Relaxed surfaces of VO2 (Pbcn)

Miller indices refer to the conventional cell with roughly a = 4.5 Å, b = 5.4 Å, c = 9.7 Å. A slab's termination, or an adsorbate's site, needn't be the most stable one. Unless it was free, the lattice is the bulk crystal's, which may come from another functional.

A (110) slab (64 O and 32 V atoms, net moment 32 μB), relaxed in r2SCAN with the first 36 atoms held:
96
Lattice="7.0298 0 0 0 9.6826 0 0 0 28.2432" pbc="T T F"
O 6.403 1.66 11.682
O 2.888 3.181 11.682
O 3.887 5.648 12.187
O 0.372 8.876 12.187
V 2.13 0 12.4
V 5.644 0 12.4
V 2.13 4.841 12.4
V 5.644 4.841 12.4
O 3.887 0.807 12.613
O 0.372 4.034 12.613
O 1.371 6.501 13.119
O 4.886 8.022 13.119
O 1.579 1.66 13.289
O 5.094 3.181 13.289
V 0.018 2.421 13.544
V 3.533 2.421 13.544
O 6.208 0.807 14.078
O 2.693 4.034 14.078
O 5.791 5.648 14.165
O 2.276 8.876 14.165
V 1.436 7.262 14.7
V 4.951 7.262 14.7
O 3.39 6.501 14.955
O 6.905 8.022 14.955
O 3.598 1.66 15.124
O 0.083 3.181 15.124
O 1.082 5.648 15.63
O 4.597 8.876 15.63
V 2.839 0 15.843
V 6.354 0 15.843
V 2.839 4.841 15.843
V 6.354 4.841 15.843
O 1.082 0.807 16.056
O 4.596 4.034 16.056
O 5.596 6.501 16.562
O 2.081 8.022 16.562
O 4.476 5.762 7.305
O 0.961 8.762 7.305
O 2.034 6.47 8.039
O 5.549 8.054 8.039
O 2.17 1.605 8.105
O 5.685 3.236 8.105
V 3.813 7.08 8.17
V 0.298 7.444 8.17
O 6.829 5.608 8.495
O 3.314 8.916 8.495
V 1.584 0.232 8.71
V 5.099 4.61 8.71
O 6.699 0.805 8.996
O 3.184 4.037 8.996
V 1.508 4.912 9.115
V 5.023 9.611 9.115
O 4.433 1.633 9.704
O 0.918 3.208 9.704
O 4.196 6.462 9.705
O 0.681 8.062 9.705
V 6.245 2.358 10.063
V 2.73 2.483 10.063
O 2.014 0.761 10.505
O 5.529 4.08 10.505
O 1.623 5.635 10.682
O 5.138 8.889 10.682
V 4.32 7.234 11.435
V 0.805 7.29 11.435
O 6.23 6.489 11.54
O 2.715 8.035 11.54
O 5.768 1.648 16.704
O 2.254 3.193 16.704
V 0.649 2.392 16.808
V 4.164 2.449 16.808
O 3.346 0.794 17.561
O 6.861 4.047 17.561
O 2.955 5.602 17.738
O 6.47 8.922 17.738
V 5.754 7.199 18.18
V 2.239 7.325 18.18
O 0.773 1.621 18.538
O 4.288 3.22 18.538
O 0.536 6.474 18.539
O 4.051 8.05 18.539
V 3.461 0.071 19.128
V 6.976 4.77 19.128
O 5.3 5.646 19.248
O 1.785 8.878 19.248
V 3.385 5.073 19.534
V 6.9 9.451 19.534
O 5.17 0.766 19.748
O 1.655 4.075 19.748
V 1.156 2.238 20.073
V 4.671 2.603 20.073
O 2.799 6.446 20.138
O 6.314 8.078 20.138
O 2.935 1.629 20.204
O 6.45 3.213 20.204
O 0.493 0.921 20.938
O 4.008 3.92 20.938

A (011) slab (48 O and 24 V atoms, net moment 24 μB), relaxed in r2SCAN:
72
Lattice="4.4406 0 0 0 11.1109 0 0 0 28.2952" pbc="T T F"
O 1.336 5.527 7.293
O 0.463 8.177 7.301
O 0.566 11.041 7.398
O 1.103 2.735 7.501
V 0.315 6.581 8.111
V 2.072 3.943 8.222
V 0.092 9.658 8.336
V 0.084 1.4 8.515
O 3.528 5.402 8.66
O 3.286 2.635 8.976
O 3.256 8.293 9.001
O 3.393 10.969 9.102
O 1.063 6.781 9.667
O 1.175 9.568 9.659
O 1.274 4.072 9.828
O 1.225 1.31 9.858
V 2.36 8.043 10.442
V 4.427 5.341 10.594
V 2.257 10.943 10.655
V 2.266 2.719 10.873
O 3.2 6.652 11.241
O 3.419 3.958 11.399
O 3.248 9.464 11.356
O 3.227 1.213 11.5
O 1.202 8.085 12.053
O 0.982 10.821 12.061
O 1.043 2.63 12.228
O 0.952 5.379 12.224
V 0.058 9.294 12.785
V 0.05 1.147 12.962
V 2.217 6.652 12.99
V 0.073 4.025 13.252
O 3.454 7.975 13.655
O 3.428 10.763 13.712
O 3.264 5.278 13.817
O 3.479 2.546 13.85
O 1.259 1.045 14.445
O 1.044 9.424 14.479
O 1.208 3.939 14.583
O 1.234 6.726 14.64
V 2.294 10.677 15.044
V 2.27 2.443 15.333
V 4.437 8.05 15.305
V 2.278 5.407 15.511
O 3.263 0.961 16.067
O 3.172 9.322 16.071
O 3.202 3.88 16.234
O 3.423 6.617 16.242
O 1.007 2.378 16.795
O 1.028 5.238 16.939
O 1.199 10.744 16.896
O 0.979 8.049 17.054
V 0.046 0.871 17.422
V 0.037 3.759 17.64
V 2.206 9.361 17.701
V 0.139 6.659 17.853
O 3.445 2.28 18.437
O 3.494 10.63 18.468
O 3.396 5.133 18.636
O 3.283 7.92 18.628
O 1.172 3.732 19.193
O 1.066 0.956 19.319
O 1.035 6.409 19.294
O 1.307 9.3 19.635
V 2.304 2.191 19.78
V 2.312 5.044 19.96
V 4.292 10.758 20.074
V 2.536 8.121 20.184
O 3.323 0.856 20.795
O 2.786 3.661 20.897
O 2.683 6.525 20.994
O 3.556 9.174 21.002

A (100) slab (48 O and 24 V atoms, net moment 24 μB), relaxed in r2SCAN with the first 32 atoms held:
72
Lattice="5.4497 0 0 0 9.6826 0 0 0 27.7345" pbc="T T F"
O 4.222 4.034 11.482
O 1.228 8.876 11.482
O 2.859 1.66 11.573
O 2.591 6.501 11.573
O 0.134 1.66 11.721
O 5.316 6.501 11.721
O 1.497 4.034 11.812
O 3.953 8.876 11.812
V 0 0 12.757
V 1.81 2.421 12.757
V 0 4.841 12.757
V 3.64 7.262 12.757
O 1.497 0.807 13.702
O 3.953 5.648 13.702
O 0.134 3.181 13.794
O 5.316 8.022 13.794
O 2.859 3.181 13.941
O 2.591 8.022 13.941
O 4.222 0.807 14.033
O 1.228 5.648 14.033
V 2.725 0 14.977
V 4.535 2.421 14.977
V 2.725 4.841 14.977
V 0.915 7.262 14.977
O 4.222 4.034 15.922
O 1.228 8.876 15.922
O 2.859 1.66 16.014
O 2.591 6.501 16.014
O 0.134 1.66 16.161
O 5.316 6.501 16.161
O 1.497 4.034 16.253
O 3.953 8.876 16.253
O 0.438 1.362 7.249
O 5.012 6.203 7.249
O 1.131 3.987 7.314
O 4.319 8.829 7.314
V 5.304 0.141 8.309
V 0.146 4.982 8.309
V 1.398 2.487 8.459
V 4.052 7.328 8.459
O 1.484 0.696 9.277
O 5.414 3.241 9.267
O 3.966 5.538 9.277
O 0.036 8.082 9.267
O 2.738 3.113 9.447
O 2.711 7.954 9.447
O 4.181 0.814 9.467
O 1.269 5.655 9.467
V 2.769 4.781 10.508
V 2.681 9.622 10.508
V 4.406 2.396 10.641
V 1.044 7.237 10.641
V 1.681 2.396 17.093
V 3.769 7.237 17.093
V 0.044 4.781 17.227
V 5.406 9.622 17.227
O 1.456 0.814 18.268
O 0.014 3.113 18.287
O 3.994 5.655 18.268
O 5.436 7.954 18.287
O 4.209 0.696 18.458
O 2.689 3.241 18.467
O 1.241 5.538 18.458
O 2.761 8.082 18.467
V 4.123 2.487 19.276
V 1.327 7.328 19.276
V 2.579 0.141 19.426
V 2.871 4.982 19.426
O 3.855 3.987 20.421
O 1.594 8.829 20.421
O 3.163 1.362 20.485
O 2.287 6.203 20.485

A (111) slab (64 O and 32 V atoms, net moment 32 μB), relaxed in r2SCAN with the first 39 atoms held:
96
Lattice="7.0298 0 0 2.8051 10.2763 0 0 0 27.6941" pbc="T T F"
O 6.692 7.506 11.465
O 6.195 2.964 12.336
V 4.241 3.766 12.35
V 7.756 3.766 12.35
O 5.081 5.465 12.387
O 4.384 8.083 12.388
O 0.372 0.27 12.547
V 2.13 1.102 12.616
V 5.644 1.102 12.616
O 3.887 1.933 12.686
O 2.68 4.397 12.845
O 1.983 7.015 12.846
V 2.823 8.714 12.883
V 6.338 8.714 12.883
O 7.899 9.516 12.897
O 1.371 2.425 13.85
O 7.402 4.975 13.767
O 5.498 10.056 13.927
O 6.403 7.469 14.117
V 2.13 5.663 14.238
V 5.644 5.663 14.238
O 4.886 3.858 14.359
O 5.791 1.271 14.549
O 2.888 8.902 14.626
O 3.887 6.352 14.709
O 3.39 1.811 15.579
V 1.436 2.612 15.594
V 4.951 2.612 15.594
O 2.276 4.312 15.63
O 8.609 6.93 15.631
O 7.402 9.393 15.79
O 1.082 0.78 15.93
V 5.644 10.225 15.86
V 9.159 10.225 15.86
O 6.905 3.244 16.089
O 6.208 5.862 16.089
V 3.533 7.561 16.126
V 7.048 7.561 16.126
O 5.094 8.363 16.141
O 7.262 7.42 6.594
O 4.8 8.447 6.704
O 3.6 6.133 7.672
V 3.986 7.802 7.891
O 2.404 8.723 7.922
V 7.824 7.934 7.971
O 5.643 1.059 8.062
O 4.438 3.56 8.114
O 1.893 4.063 8.867
O 7.103 9.29 8.892
V 3.694 4.88 9.032
O 3.173 1.48 9.138
V 5.001 2.186 9.072
O 7.954 6.626 9.115
O 0.969 0.437 9.305
O 6.738 3.023 9.368
V 7.186 4.845 9.377
O 4.796 8.193 9.435
V 1.49 2.318 9.496
O 5.546 5.534 9.531
V 9.032 10.048 9.491
V 5.52 9.987 9.656
O 3.223 6.16 10.437
O 5.475 0.986 10.623
O 4.125 3.617 10.645
O 9.16 8.62 10.725
V 4.964 6.774 11.021
V 8.562 6.96 11.028
O 7.763 5.099 11.08
O 1.598 2.402 11.238
O 5.686 10.062 11.34
O 4.598 3.797 17.026
O 5.561 1.234 17.128
O 2.715 8.957 17.27
O 3.576 6.226 17.37
V 2.768 4.367 17.518
V 6.337 4.429 17.624
O 2.139 2.706 17.775
O 7.152 7.858 17.924
O 5.759 10.255 17.896
O 8.101 5.186 18.116
V 5.692 1.463 18.824
O 6.482 3.073 18.799
V 2.345 1.278 18.926
O 5.809 5.796 18.87
V 2.839 9.09 19.007
V 4.02 6.349 19.097
V 7.563 6.666 19.15
O 0.579 0.688 19.223
O 4.151 1.944 19.327
O 3.37 4.846 19.439
O 4.543 8.221 19.374
O 8.214 9.907 19.428
O 2.315 7.304 19.467
V 6.291 9.136 19.517
O 6.916 7.64 20.438
O 2.897 0.069 20.467
